Relaxed surfaces of Hf2Co3Ga (P63/mmc)

Miller indices refer to the conventional cell with roughly a = 5.0 Å, c = 7.7 Å. A slab's termination, or an adsorbate's site, needn't be the most stable one. Unless it was free, the lattice is the bulk crystal's, which may come from another functional.

A (10-12) slab with N added as an adsorbate (18 Co, 6 Ga, 12 Hf and 1 N atoms), relaxed in RPBE with the first 21 atoms held:
37
Lattice="5.0841 0 0 0 11.7592 0 0 0 23.4853" pbc="T T F"
Hf 0 3.043 6.54
Co 1.255 0.009 6.994
Co 3.829 0.009 6.994
Hf 2.542 9.242 7.167
Co 0 5.435 7.348
Ga 0 7.774 7.311
Ga 2.542 1.996 7.466
Hf 2.542 6.103 8.039
Co 0 10.085 7.99
Co 1.232 3.682 8.603
Co 3.852 3.682 8.603
Hf 0 1.152 8.918
Hf 2.542 11.252 9.245
Co 1.314 8.429 9.434
Co 3.77 8.429 9.434
Hf 0 5.894 9.834
Co 2.542 2.046 10.114
Ga 2.542 4.45 10.493
Ga 0 10.33 10.493
Co 2.542 6.855 10.872
Hf 0 3.007 11.152
Co 1.33 0.453 11.492
Co 3.772 0.477 11.484
Hf 2.532 9.435 11.721
Hf 5.055 7.774 12.042
Co 1.153 5.327 12.328
Co 3.774 5.223 12.428
Co 5.061 10.601 12.994
Hf 2.539 3.024 13.269
Ga 2.486 7.009 13.444
Ga 0.034 1.184 13.566
Co 0.058 3.516 13.641
Hf 2.58 11.466 13.76
Co 3.896 8.851 14.012
Co 1.304 8.997 13.99
N 3.663 4.481 14.344
Hf 5.002 6.001 14.55

A (10-12) slab with N added as an adsorbate (18 Co, 6 Ga, 12 Hf and 1 N atoms), relaxed in RPBE with the first 21 atoms held:
37
Lattice="5.0841 0 0 0 11.7592 0 0 0 23.4853" pbc="T T F"
Hf 0 3.043 6.54
Co 1.255 0.009 6.994
Co 3.829 0.009 6.994
Hf 2.542 9.242 7.167
Co 0 5.435 7.348
Ga 0 7.774 7.311
Ga 2.542 1.996 7.466
Hf 2.542 6.103 8.039
Co 0 10.085 7.99
Co 1.232 3.682 8.603
Co 3.852 3.682 8.603
Hf 0 1.152 8.918
Hf 2.542 11.252 9.245
Co 1.314 8.429 9.434
Co 3.77 8.429 9.434
Hf 0 5.894 9.834
Co 2.542 2.046 10.114
Ga 2.542 4.45 10.493
Ga 0 10.33 10.493
Co 2.542 6.855 10.872
Hf 0 3.007 11.152
Co 1.316 0.442 11.573
Co 3.768 0.442 11.574
Hf 2.542 9.416 11.683
Hf 0 7.768 12.034
Co 1.211 5.254 12.399
Co 3.873 5.254 12.399
Hf 2.542 2.797 12.916
Co 0 10.535 12.978
Ga 2.542 6.969 13.423
Ga 0 1.137 13.647
Co 0 3.485 13.589
Hf 2.542 11.356 13.829
Co 1.218 8.858 14.183
Co 3.866 8.858 14.183
Hf 0 5.992 14.594
N 0 7.946 15.152

A (10-12) slab with N added as an adsorbate (18 Co, 6 Ga, 12 Hf and 1 N atoms), relaxed in RPBE with the first 21 atoms held:
37
Lattice="5.0841 0 0 0 11.7592 0 0 0 23.4853" pbc="T T F"
Hf 0 3.043 6.54
Co 1.255 0.009 6.994
Co 3.829 0.009 6.994
Hf 2.542 9.242 7.167
Co 0 5.435 7.348
Ga 0 7.774 7.311
Ga 2.542 1.996 7.466
Hf 2.542 6.103 8.039
Co 0 10.085 7.99
Co 1.232 3.682 8.603
Co 3.852 3.682 8.603
Hf 0 1.152 8.918
Hf 2.542 11.252 9.245
Co 1.314 8.429 9.434
Co 3.77 8.429 9.434
Hf 0 5.894 9.834
Co 2.542 2.046 10.114
Ga 2.542 4.45 10.493
Ga 0 10.33 10.493
Co 2.542 6.855 10.872
Hf 0 3.007 11.152
Co 1.252 0.474 11.431
Co 3.692 0.434 11.476
Hf 2.538 9.501 11.819
Hf 0.004 7.762 12.083
Co 1.263 5.218 12.388
Co 3.899 5.216 12.382
Co 5.037 10.531 12.959
Hf 2.621 2.945 13.054
Ga 2.558 6.921 13.512
Ga 4.68 1.02 13.635
Co 0.16 3.352 13.735
Hf 2.135 11.656 13.915
Co 1.272 8.904 14.031
Co 3.839 8.889 14.029
N 1.332 1.822 14.292
Hf 0.009 5.792 14.431

A (10-12) slab (18 Co, 6 Ga and 12 Hf atoms), relaxed in RPBE with the first 21 atoms held:
36
Lattice="5.0841 0 0 0 11.7592 0 0 0 23.4853" pbc="T T F"
Hf 0 3.043 6.54
Co 1.255 0.009 6.994
Co 3.829 0.009 6.994
Hf 2.542 9.242 7.167
Co 0 5.435 7.348
Ga 0 7.774 7.311
Ga 2.542 1.996 7.466
Hf 2.542 6.103 8.039
Co 0 10.085 7.99
Co 1.232 3.682 8.603
Co 3.852 3.682 8.603
Hf 0 1.152 8.918
Hf 2.542 11.252 9.245
Co 1.314 8.429 9.434
Co 3.77 8.429 9.434
Hf 0 5.894 9.834
Co 2.542 2.046 10.114
Ga 2.542 4.45 10.493
Ga 0 10.33 10.493
Co 2.542 6.855 10.872
Hf 0 3.007 11.152
Co 1.316 0.469 11.554
Co 3.77 0.471 11.554
Hf 2.541 9.407 11.74
Hf 5.083 7.744 12.065
Co 1.232 5.216 12.383
Co 3.851 5.217 12.383
Hf 2.542 2.792 12.946
Co 5.083 10.577 13
Ga 2.54 6.904 13.516
Co 5.083 3.469 13.639
Ga 0 1.129 13.679
Hf 2.542 11.413 13.824
Co 1.254 8.89 13.988
Co 3.827 8.89 13.988
Hf 5.082 5.864 14.448
